Relaxed structures from a DFT study of Rh(cyclo[CCH2CH2CHCHCH2CH2CH])(EtCp) adsorbed on Rh(211)

They can include metastable forms and reference structures, such as a clean host or a free molecule. Learned potentials proposed many of the starting structures, and made any amorphous part.

A slab (C15H20Rh121), relaxed in rev-vdW-DF2 with the first 60 atoms held:
156
Lattice="13.4753 0 0 -2.6951 13.2031 0 0 0 27.5" pbc="T T F"
Rh 6.738 0 6
Rh -0.27 1.32 6
Rh 6.199 2.641 6
Rh -0.808 3.961 6
Rh 5.66 5.281 6
Rh -1.347 6.601 6
Rh 5.121 7.922 6
Rh -1.887 9.242 6
Rh 4.582 10.562 6
Rh -2.426 11.883 6
Rh 2.156 0.44 6.778
Rh 8.624 1.76 6.778
Rh 1.617 3.081 6.778
Rh 8.085 4.401 6.778
Rh 1.078 5.721 6.778
Rh 7.546 7.042 6.778
Rh 0.539 8.362 6.778
Rh 7.007 9.682 6.778
Rh 0 11.002 6.778
Rh 6.468 12.323 6.778
Rh 11.05 0.88 7.556
Rh 4.043 2.2 7.556
Rh 10.511 3.521 7.556
Rh 3.504 4.841 7.556
Rh 9.972 6.161 7.556
Rh 2.965 7.482 7.556
Rh 9.433 8.802 7.556
Rh 2.426 10.122 7.556
Rh 8.894 11.443 7.556
Rh 1.887 12.763 7.556
Rh 0 0 8.334
Rh 6.468 1.32 8.334
Rh -0.539 2.641 8.334
Rh 5.929 3.961 8.334
Rh -1.078 5.281 8.334
Rh 5.39 6.601 8.334
Rh -1.617 7.922 8.334
Rh 4.851 9.242 8.334
Rh -2.156 10.562 8.334
Rh 4.312 11.883 8.334
Rh 8.894 0.44 9.112
Rh 1.887 1.76 9.112
Rh 8.355 3.081 9.112
Rh 1.347 4.401 9.112
Rh 7.816 5.721 9.112
Rh 0.808 7.042 9.112
Rh 7.277 8.362 9.112
Rh 0.27 9.682 9.112
Rh 6.738 11.002 9.112
Rh -0.269 12.323 9.112
Rh 4.312 0.88 9.89
Rh 10.78 2.2 9.89
Rh 3.773 3.521 9.89
Rh 10.241 4.841 9.89
Rh 3.234 6.161 9.89
Rh 9.702 7.482 9.89
Rh 2.695 8.802 9.89
Rh 9.163 10.122 9.89
Rh 2.156 11.443 9.89
Rh 8.624 12.763 9.89
Rh 6.719 -0.001 10.641
Rh 11.582 9.238 10.645
Rh 4.561 10.566 10.632
Rh 11.04 11.879 10.646
Rh 13.186 1.316 10.651
Rh 6.177 2.644 10.667
Rh 12.648 3.961 10.654
Rh 5.643 5.266 10.654
Rh 12.118 6.602 10.652
Rh 5.097 7.913 10.653
Rh 2.123 0.436 11.392
Rh 8.59 1.749 11.39
Rh 1.588 3.082 11.401
Rh 8.042 4.397 11.414
Rh 1.053 5.721 11.407
Rh 7.513 7.029 11.399
Rh 0.516 8.349 11.404
Rh 6.971 9.677 11.408
Rh -0.033 10.99 11.395
Rh 6.443 12.3 11.413
Rh 11.048 0.873 12.17
Rh 4.046 2.199 12.175
Rh 10.506 3.524 12.175
Rh 3.509 4.866 12.193
Rh 9.945 6.157 12.175
Rh 2.969 7.482 12.206
Rh 9.429 8.796 12.164
Rh 2.415 10.11 12.185
Rh 8.866 11.431 12.175
Rh 1.876 12.757 12.173
Rh 6.47 1.306 13.02
Rh 12.929 2.64 13.027
Rh -1.08 5.299 13.039
Rh 5.399 6.615 13.014
Rh -1.617 7.923 13.037
Rh 4.837 9.272 12.972
Rh 11.296 10.564 13.032
Rh 4.302 11.887 12.976
Rh 10.753 13.19 13.033
Rh 5.943 3.949 13.222
Rh 8.894 0.419 13.693
Rh 1.84 1.744 13.691
Rh 8.384 3.042 13.688
Rh 1.305 4.413 13.703
Rh 0.829 7.045 13.726
Rh 7.28 8.344 13.702
Rh 0.234 9.675 13.688
Rh -0.318 12.319 13.68
Rh 7.781 5.743 13.805
Rh 6.68 10.938 13.904
Rh 4.226 0.847 14.395
Rh 10.748 2.175 14.412
Rh 3.643 3.488 14.394
Rh 10.214 4.828 14.419
Rh 9.689 7.488 14.41
Rh 9.131 10.103 14.416
Rh 2.052 11.463 14.402
Rh 8.562 12.74 14.414
Rh 3.301 6.126 14.531
Rh 2.633 8.871 14.521
Rh 5.101 8.072 15.289
H 4.54 11.96 15.343
C 6.325 4.042 15.391
H 6.931 3.146 15.619
C 5.838 10.286 15.644
C 6.938 5.366 15.733
C 4.93 4.021 15.897
C 4.568 5.416 16.208
C 5.799 6.237 16.218
C 4.822 11.284 16.174
H 8.961 4.754 16.282
H 7.439 8.979 16.272
C 6.436 9.355 16.524
H 2.701 11.553 16.549
H 4.642 3.228 16.613
C 3.033 9.411 16.556
C 8.107 5.326 16.726
H 1.957 9.268 16.785
C 3.496 10.819 16.839
H 8.475 6.356 16.888
H 5.375 11.936 16.88
H 3.821 5.574 16.996
C 3.886 8.336 17.066
H 6.032 6.718 17.176
H 3.297 7.422 17.192
H 7.469 3.613 17.927
H 3.572 10.938 17.94
C 6.079 9.341 18.004
C 7.763 4.664 18.069
C 4.783 8.558 18.287
H 5.99 10.382 18.36
H 6.933 5.183 18.573
H 6.913 8.9 18.571
H 8.634 4.684 18.74
H 5.041 7.565 18.689
H 4.193 9.05 19.083

A slab (C15H20Rh121), relaxed in rev-vdW-DF2 with the first 60 atoms held:
156
Lattice="13.4753 0 0 -2.6951 13.2031 0 0 0 27.5" pbc="T T F"
Rh 6.738 0 6
Rh -0.27 1.32 6
Rh 6.199 2.641 6
Rh -0.808 3.961 6
Rh 5.66 5.281 6
Rh -1.347 6.601 6
Rh 5.121 7.922 6
Rh -1.887 9.242 6
Rh 4.582 10.562 6
Rh -2.426 11.883 6
Rh 2.156 0.44 6.778
Rh 8.624 1.76 6.778
Rh 1.617 3.081 6.778
Rh 8.085 4.401 6.778
Rh 1.078 5.721 6.778
Rh 7.546 7.042 6.778
Rh 0.539 8.362 6.778
Rh 7.007 9.682 6.778
Rh 0 11.002 6.778
Rh 6.468 12.323 6.778
Rh 11.05 0.88 7.556
Rh 4.043 2.2 7.556
Rh 10.511 3.521 7.556
Rh 3.504 4.841 7.556
Rh 9.972 6.161 7.556
Rh 2.965 7.482 7.556
Rh 9.433 8.802 7.556
Rh 2.426 10.122 7.556
Rh 8.894 11.443 7.556
Rh 1.887 12.763 7.556
Rh 0 0 8.334
Rh 6.468 1.32 8.334
Rh -0.539 2.641 8.334
Rh 5.929 3.961 8.334
Rh -1.078 5.281 8.334
Rh 5.39 6.601 8.334
Rh -1.617 7.922 8.334
Rh 4.851 9.242 8.334
Rh -2.156 10.562 8.334
Rh 4.312 11.883 8.334
Rh 8.894 0.44 9.112
Rh 1.887 1.76 9.112
Rh 8.355 3.081 9.112
Rh 1.347 4.401 9.112
Rh 7.816 5.721 9.112
Rh 0.808 7.042 9.112
Rh 7.277 8.362 9.112
Rh 0.27 9.682 9.112
Rh 6.738 11.002 9.112
Rh -0.269 12.323 9.112
Rh 4.312 0.88 9.89
Rh 10.78 2.2 9.89
Rh 3.773 3.521 9.89
Rh 10.241 4.841 9.89
Rh 3.234 6.161 9.89
Rh 9.702 7.482 9.89
Rh 2.695 8.802 9.89
Rh 9.163 10.122 9.89
Rh 2.156 11.443 9.89
Rh 8.624 12.763 9.89
Rh 13.187 1.319 10.661
Rh 6.185 2.634 10.655
Rh 12.65 3.959 10.654
Rh 5.643 5.275 10.658
Rh 12.105 6.596 10.657
Rh 5.103 7.914 10.65
Rh 11.562 9.234 10.654
Rh 4.563 10.558 10.653
Rh 11.027 11.878 10.656
Rh 4.025 13.2 10.657
Rh 2.129 0.435 11.391
Rh 8.605 1.743 11.428
Rh 1.589 3.074 11.393
Rh 8.062 4.39 11.403
Rh 1.046 5.714 11.394
Rh 7.522 7.031 11.397
Rh 0.503 8.352 11.394
Rh 6.978 9.681 11.395
Rh -0.036 10.993 11.394
Rh 6.442 12.322 11.404
Rh 11.058 0.879 12.211
Rh 4.045 2.199 12.177
Rh 10.51 3.528 12.162
Rh 3.504 4.839 12.179
Rh 9.968 6.156 12.181
Rh 2.962 7.478 12.177
Rh 9.419 8.821 12.209
Rh 2.419 10.119 12.175
Rh 8.893 11.463 12.21
Rh 1.886 12.76 12.175
Rh 0.001 0.009 13.01
Rh 6.455 1.324 13.037
Rh -0.536 2.649 13.034
Rh 5.933 3.96 13.047
Rh 12.391 5.279 13.044
Rh 5.385 6.596 13.041
Rh -1.617 7.923 13.039
Rh 4.837 9.225 13.032
Rh -2.151 10.564 13.028
Rh 4.304 11.868 13.036
Rh 8.873 0.418 13.706
Rh 1.883 1.759 13.698
Rh 8.319 3.059 13.711
Rh 1.338 4.397 13.698
Rh 7.797 5.728 13.686
Rh 0.795 7.037 13.694
Rh 7.246 8.354 13.698
Rh 0.258 9.679 13.695
Rh 6.695 10.952 13.684
Rh -0.277 12.32 13.694
Rh 4.253 0.865 14.418
Rh 3.718 3.508 14.418
Rh 10.21 4.848 14.434
Rh 3.175 6.147 14.418
Rh 9.635 7.462 14.419
Rh 2.635 8.788 14.415
Rh 2.099 11.43 14.415
Rh 10.786 2.233 14.464
Rh 9.125 10.067 14.455
Rh 8.564 12.758 14.566
H 8.56 0.363 15.596
H -2.474 12.547 15.703
C 9.62 0.175 15.991
C 10.012 12.743 16.143
Rh 9.102 3.243 16.17
H 9.795 10.616 16.222
C 10.299 1.429 16.27
H 6.752 5.049 16.269
C 9.196 11.58 16.32
H -0.224 1.56 16.377
H 6.162 11.445 16.417
H 9.146 6.691 16.574
H 6.349 2.455 16.898
C 7.384 4.452 16.928
C 6.789 12.187 16.942
C 12.699 0.805 16.964
C 7.16 3.078 17.272
C 11.345 1.42 17.375
C 8.099 11.504 17.369
C 8.566 4.91 17.608
C 9.095 6.309 17.622
H 7.881 10.449 17.59
H 11.548 2.452 17.694
H 6.211 12.498 17.836
H 13.302 0.63 17.879
H 10.129 6.309 18.002
H 7.201 7.319 18.011
C 8.205 2.681 18.158
H 10.929 0.893 18.254
H 8.481 11.943 18.308
C 9.072 3.803 18.364
C 8.211 7.256 18.442
H 8.644 8.267 18.447
H 8.323 1.693 18.598
H 9.955 3.829 18.999
H 8.119 6.915 19.484

A slab (C15H20Rh121), relaxed in rev-vdW-DF2 with the first 60 atoms held:
156
Lattice="13.4753 0 0 -2.6951 13.2031 0 0 0 27.5" pbc="T T F"
Rh 6.738 0 6
Rh -0.27 1.32 6
Rh 6.199 2.641 6
Rh -0.808 3.961 6
Rh 5.66 5.281 6
Rh -1.347 6.601 6
Rh 5.121 7.922 6
Rh -1.887 9.242 6
Rh 4.582 10.562 6
Rh -2.426 11.883 6
Rh 2.156 0.44 6.778
Rh 8.624 1.76 6.778
Rh 1.617 3.081 6.778
Rh 8.085 4.401 6.778
Rh 1.078 5.721 6.778
Rh 7.546 7.042 6.778
Rh 0.539 8.362 6.778
Rh 7.007 9.682 6.778
Rh 0 11.002 6.778
Rh 6.468 12.323 6.778
Rh 11.05 0.88 7.556
Rh 4.043 2.2 7.556
Rh 10.511 3.521 7.556
Rh 3.504 4.841 7.556
Rh 9.972 6.161 7.556
Rh 2.965 7.482 7.556
Rh 9.433 8.802 7.556
Rh 2.426 10.122 7.556
Rh 8.894 11.443 7.556
Rh 1.887 12.763 7.556
Rh 0 0 8.334
Rh 6.468 1.32 8.334
Rh -0.539 2.641 8.334
Rh 5.929 3.961 8.334
Rh -1.078 5.281 8.334
Rh 5.39 6.601 8.334
Rh -1.617 7.922 8.334
Rh 4.851 9.242 8.334
Rh -2.156 10.562 8.334
Rh 4.312 11.883 8.334
Rh 8.894 0.44 9.112
Rh 1.887 1.76 9.112
Rh 8.355 3.081 9.112
Rh 1.347 4.401 9.112
Rh 7.816 5.721 9.112
Rh 0.808 7.042 9.112
Rh 7.277 8.362 9.112
Rh 0.27 9.682 9.112
Rh 6.738 11.002 9.112
Rh -0.269 12.323 9.112
Rh 4.312 0.88 9.89
Rh 10.78 2.2 9.89
Rh 3.773 3.521 9.89
Rh 10.241 4.841 9.89
Rh 3.234 6.161 9.89
Rh 9.702 7.482 9.89
Rh 2.695 8.802 9.89
Rh 9.163 10.122 9.89
Rh 2.156 11.443 9.89
Rh 8.624 12.763 9.89
Rh 13.188 1.316 10.649
Rh 12.119 6.6 10.648
Rh 11.58 9.237 10.644
Rh 4.56 10.569 10.627
Rh 11.038 11.879 10.647
Rh 4.027 13.2 10.641
Rh 6.177 2.645 10.672
Rh 12.65 3.96 10.651
Rh 5.643 5.267 10.667
Rh 5.095 7.914 10.656
Rh 2.125 0.436 11.392
Rh 8.589 1.747 11.392
Rh 1.59 3.079 11.401
Rh 8.04 4.388 11.422
Rh 1.053 5.72 11.401
Rh 7.509 7.024 11.405
Rh 0.511 8.35 11.399
Rh 6.973 9.676 11.405
Rh -0.032 10.988 11.395
Rh 6.441 12.297 11.415
Rh 11.048 0.87 12.165
Rh 4.05 2.205 12.178
Rh 10.504 3.519 12.168
Rh 3.514 4.865 12.194
Rh 9.94 6.154 12.172
Rh 2.959 7.488 12.213
Rh 9.425 8.794 12.163
Rh 2.418 10.108 12.179
Rh 8.866 11.429 12.177
Rh 1.881 12.76 12.166
Rh 6.469 1.296 13.004
Rh 12.933 2.64 13.023
Rh 12.391 5.295 13.035
Rh 5.396 6.611 13.032
Rh 11.851 7.923 13.029
Rh 4.842 9.272 12.966
Rh 11.298 10.564 13.027
Rh 4.308 11.879 12.995
Rh 10.755 13.191 13.031
Rh 5.944 3.927 13.298
Rh 8.902 0.402 13.69
Rh 1.838 1.738 13.692
Rh 8.396 3.042 13.705
Rh 1.299 4.416 13.698
Rh 0.805 7.033 13.712
Rh 7.277 8.33 13.688
Rh 0.239 9.672 13.689
Rh -0.315 12.314 13.679
Rh 7.772 5.727 13.814
Rh 6.698 10.937 13.905
Rh 4.221 0.845 14.396
Rh 10.767 2.175 14.406
Rh 3.613 3.497 14.4
Rh 10.232 4.833 14.408
Rh 9.697 7.461 14.41
Rh 9.156 10.097 14.417
Rh 2.056 11.465 14.388
Rh 8.577 12.747 14.417
Rh 3.282 6.16 14.53
Rh 2.632 8.823 14.467
Rh 5.144 8.21 15.392
C 6.207 4.028 15.536
H 8.004 2.747 15.658
C 6.805 5.39 15.69
C 6.15 10.28 15.726
H 6.444 1.91 15.862
C 4.784 4.108 15.961
H 7.76 8.85 16.002
H 3.194 11.431 16.006
H 5.292 12.233 16.012
C 6.972 2.849 16.108
C 4.465 5.521 16.22
H 7.751 5.423 16.258
C 5.737 6.291 16.253
C 6.808 9.233 16.424
H 2.442 9.097 16.482
C 5.284 11.253 16.52
C 3.541 9.353 16.574
H 4.418 3.354 16.684
C 3.819 10.83 16.722
H 3.71 5.716 16.993
H 6.018 6.65 17.253
C 4.279 8.429 17.369
H 5.775 11.415 17.497
C 7.202 2.95 17.623
H 3.757 7.501 17.608
H 3.457 11.165 17.715
H 7.803 3.833 17.883
C 6.718 9.021 17.924
H 7.734 2.058 17.985
H 6.244 3.018 18.162
H 7.28 8.104 18.161
C 5.269 8.889 18.436
H 7.247 9.838 18.45
H 4.924 9.848 18.854
H 5.243 8.173 19.271

A slab (C15H20Rh121), relaxed in rev-vdW-DF2 with the first 60 atoms held:
156
Lattice="13.4753 0 0 -2.6951 13.2031 0 0 0 27.5" pbc="T T F"
Rh 6.738 0 6
Rh -0.27 1.32 6
Rh 6.199 2.641 6
Rh -0.808 3.961 6
Rh 5.66 5.281 6
Rh -1.347 6.601 6
Rh 5.121 7.922 6
Rh -1.887 9.242 6
Rh 4.582 10.562 6
Rh -2.426 11.883 6
Rh 2.156 0.44 6.778
Rh 8.624 1.76 6.778
Rh 1.617 3.081 6.778
Rh 8.085 4.401 6.778
Rh 1.078 5.721 6.778
Rh 7.546 7.042 6.778
Rh 0.539 8.362 6.778
Rh 7.007 9.682 6.778
Rh 0 11.002 6.778
Rh 6.468 12.323 6.778
Rh 11.05 0.88 7.556
Rh 4.043 2.2 7.556
Rh 10.511 3.521 7.556
Rh 3.504 4.841 7.556
Rh 9.972 6.161 7.556
Rh 2.965 7.482 7.556
Rh 9.433 8.802 7.556
Rh 2.426 10.122 7.556
Rh 8.894 11.443 7.556
Rh 1.887 12.763 7.556
Rh 0 0 8.334
Rh 6.468 1.32 8.334
Rh -0.539 2.641 8.334
Rh 5.929 3.961 8.334
Rh -1.078 5.281 8.334
Rh 5.39 6.601 8.334
Rh -1.617 7.922 8.334
Rh 4.851 9.242 8.334
Rh -2.156 10.562 8.334
Rh 4.312 11.883 8.334
Rh 8.894 0.44 9.112
Rh 1.887 1.76 9.112
Rh 8.355 3.081 9.112
Rh 1.347 4.401 9.112
Rh 7.816 5.721 9.112
Rh 0.808 7.042 9.112
Rh 7.277 8.362 9.112
Rh 0.27 9.682 9.112
Rh 6.738 11.002 9.112
Rh -0.269 12.323 9.112
Rh 4.312 0.88 9.89
Rh 10.78 2.2 9.89
Rh 3.773 3.521 9.89
Rh 10.241 4.841 9.89
Rh 3.234 6.161 9.89
Rh 9.702 7.482 9.89
Rh 2.695 8.802 9.89
Rh 9.163 10.122 9.89
Rh 2.156 11.443 9.89
Rh 8.624 12.763 9.89
Rh 13.186 1.317 10.648
Rh 6.183 2.632 10.648
Rh 5.64 5.279 10.648
Rh 5.101 7.921 10.649
Rh 11.583 9.241 10.644
Rh 11.037 11.879 10.646
Rh 12.649 3.96 10.65
Rh 12.111 6.599 10.65
Rh 4.565 10.553 10.686
Rh 4.031 13.187 10.664
Rh 2.129 0.43 11.396
Rh 8.59 1.737 11.401
Rh 1.583 3.077 11.392
Rh 8.052 4.394 11.39
Rh 1.05 5.724 11.398
Rh 7.507 7.045 11.418
Rh 0.517 8.363 11.396
Rh -0.015 10.999 11.388
Rh 6.44 12.298 11.433
Rh 6.97 9.669 11.481
Rh 11.043 0.871 12.17
Rh 4.037 2.217 12.151
Rh 10.507 3.516 12.168
Rh 3.502 4.837 12.18
Rh 9.969 6.171 12.171
Rh 2.957 7.5 12.195
Rh 9.427 8.798 12.156
Rh 2.414 10.148 12.21
Rh 8.864 11.443 12.164
Rh 1.887 12.766 12.183
Rh 13.454 0.005 13.027
Rh 6.46 1.312 13.023
Rh 12.933 2.646 13.033
Rh 5.922 3.94 13.028
Rh 12.389 5.274 13.029
Rh 5.384 6.592 12.989
Rh 11.853 7.92 13.031
Rh -2.149 10.566 13.005
Rh 4.844 9.223 13.07
Rh 4.321 11.884 13.088
Rh 8.892 0.434 13.724
Rh 1.863 1.761 13.684
Rh 8.341 3.06 13.691
Rh 1.328 4.406 13.691
Rh 7.808 5.669 13.68
Rh 0.795 7.04 13.7
Rh 0.236 9.661 13.686
Rh -0.34 12.332 13.668
Rh 7.253 8.292 13.881
Rh 6.731 10.99 14.005
Rh 4.23 0.893 14.443
Rh 10.727 2.199 14.41
Rh 3.71 3.5 14.406
Rh 10.201 4.801 14.403
Rh 3.171 6.138 14.425
Rh 9.702 7.4 14.424
Rh 2.637 8.794 14.447
Rh 9.212 10.128 14.377
Rh 8.603 12.805 14.407
Rh 2.044 11.461 14.53
Rh 4.403 10.466 15.39
H 4.992 6.72 15.705
H 7.171 5.348 15.805
C 6.567 8.169 15.957
C 8.011 8.312 16.014
H -0.119 12.197 15.955
C 1.878 12.956 16.032
C 7.105 10.499 16.138
H 6.555 0.519 16.17
C 8.374 9.728 16.196
C 6.005 9.508 16.333
C 0.903 11.965 16.319
C 5.812 6.953 16.436
H 8.656 7.49 16.386
C 6.618 5.694 16.707
H 1.482 9.11 16.657
H 7.063 11.442 16.694
C 5.724 0.259 16.848
H 9.173 10.012 16.898
H 5.956 4.862 16.992
H 5.403 1.208 17.319
C 3.31 10.015 17.316
H 5.278 7.244 17.362
H 5.69 9.43 17.391
H 7.36 5.843 17.507
H 3.828 9.068 17.499
C 1.82 9.806 17.453
H -0.157 10.579 17.526
C 0.861 10.998 17.487
C 4.065 11.178 17.54
H 5.09 11.023 17.882
C 3.557 12.539 17.954
H 1.681 9.239 18.396
H 0.989 11.56 18.428
H 4.396 13.074 18.428
H 2.79 12.426 18.736
